Relaxed crystal structures

Gd3GaC3 (Pmma), relaxed in r2SCAN:
{"group": "Pmma", "cell": {"a": 7.153, "b": 3.622, "c": 9.91}, "sites": [["Gd", "2e", 0.25, 0, 0.0435], ["Gd", "4j", 0.0101, 0.5, 0.3064], ["Ga", "2e", 0.25, 0, 0.4973], ["C", "2e", 0.25, 0, 0.2915], ["C", "4j", 0.0084, 0.5, 0.9339]]}

UAl3C3 (P63/mmc), relaxed in r2SCAN:
{"group": "P6_3/mmc", "cell": {"a": 3.394, "c": 17.575}, "sites": [["U", "2a", 0, 0, 0], ["Al", "4f", "1/3", "2/3", 0.1359], ["Al", "2d", "1/3", "2/3", 0.75], ["C", "4f", "1/3", "2/3", 0.5967], ["C", "2c", "1/3", "2/3", 0.25]]}

VW3C3 (P3m1), relaxed in r2SCAN:
{"group": "P3m1", "cell": {"a": 2.925, "c": 10.326}, "sites": [["V", "1c", "2/3", "1/3", 0], ["C", "1b", "1/3", "2/3", 0.1068], ["W", "1a", 0, 0, 0.2354], ["C", "1b", "1/3", "2/3", 0.3765], ["W", "1a", 0, 0, 0.5097], ["C", "1b", "1/3", "2/3", 0.6502], ["W", "1a", 0, 0, 0.7832]]}

VW3C3 (P63mc), no spin, relaxed in r2SCAN:
{"group": "P6_3mc", "cell": {"a": 2.953, "c": 20.119}, "sites": [["V", "2b", "1/3", "2/3", 0], ["C", "2a", 0, 0, 0.0548], ["W", "2b", "2/3", "1/3", 0.1207], ["C", "2a", 0, 0, 0.1911], ["W", "2b", "2/3", "1/3", 0.26], ["C", "2a", 0, 0, 0.3273], ["W", "2b", "1/3", "2/3", 0.3922]]}

Ta3VC3 (R3m), relaxed in r2SCAN:
{"group": "R3m", "cell": {"a": 3.095, "c": 29.636}, "sites": [["V", "3a", 0, 0, 0.1236], ["Ta", "3a", 0, 0, 0.8699], ["Ta", "3a", 0, 0, 0.288], ["Ta", "3a", 0, 0, 0.7118], ["C", "3a", 0, 0, -0.0002], ["C", "3a", 0, 0, 0.4227], ["C", "3a", 0, 0, 0.5778]]}

Ta3WC3 (P2/m), no spin, relaxed in r2SCAN:
{"group": "P2/m", "cell": {"a": 5.415, "b": 3.121, "c": 10.117, "beta": 100.54}, "sites": [["W", "2m", 0.127, 0, 0.3735], ["Ta", "2n", 0.6354, 0.5, 0.3831], ["Ta", "2m", 0.713, 0, 0.133], ["Ta", "2n", 0.2113, 0.5, 0.1364], ["C", "1a", 0, 0, 0], ["C", "1e", 0.5, 0.5, 0], ["C", "2m", 0.4256, 0, 0.2631], ["C", "2n", 0.9207, 0.5, 0.2631]]}

Ta3WC3 (P4/nmm), relaxed in r2SCAN:
{"group": "P4/nmm", "origin": 2, "cell": {"a": 3.157, "c": 16.672}, "sites": [["W", "2c", 0.25, 0.25, 0.0424], ["Ta", "2c", 0.25, 0.25, 0.838], ["Ta", "2c", 0.25, 0.25, 0.2974], ["Ta", "2c", 0.25, 0.25, 0.5647], ["C", "2c", 0.25, 0.25, 0.1687], ["C", "2c", 0.25, 0.25, 0.7023], ["C", "2c", 0.25, 0.25, 0.4316]]}

Ta3FeC3 (P4/nmm), relaxed in r2SCAN:
{"group": "P4/nmm", "origin": 2, "cell": {"a": 3.14, "c": 16.063}, "sites": [["Fe", "2c", 0.25, 0.25, 0.0341], ["Ta", "2c", 0.25, 0.25, 0.8501], ["Ta", "2c", 0.25, 0.25, 0.291], ["Ta", "2c", 0.25, 0.25, 0.568], ["C", "2c", 0.25, 0.25, 0.1559], ["C", "2c", 0.25, 0.25, 0.7108], ["C", "2c", 0.25, 0.25, 0.4299]]}

Ta3WC3 (P4/mmm), relaxed in r2SCAN:
{"group": "P4/mmm", "cell": {"a": 3.127, "c": 8.577}, "sites": [["W", "1a", 0, 0, 0], ["Ta", "2h", 0.5, 0.5, 0.2277], ["Ta", "1b", 0, 0, 0.5], ["C", "2g", 0, 0, 0.2484], ["C", "1d", 0.5, 0.5, 0.5]]}

Ta3WC3 (R-3m), relaxed in r2SCAN:
{"group": "R-3m", "cell": {"a": 3.124, "c": 59.715}, "sites": [["W", "6c", 0, 0, 0.6864], ["Ta", "6c", 0, 0, 0.393], ["Ta", "6c", 0, 0, 0.1044], ["Ta", "6c", 0, 0, 0.8126], ["C", "6c", 0, 0, 0.038], ["C", "6c", 0, 0, 0.7485], ["C", "6c", 0, 0, 0.4591]]}
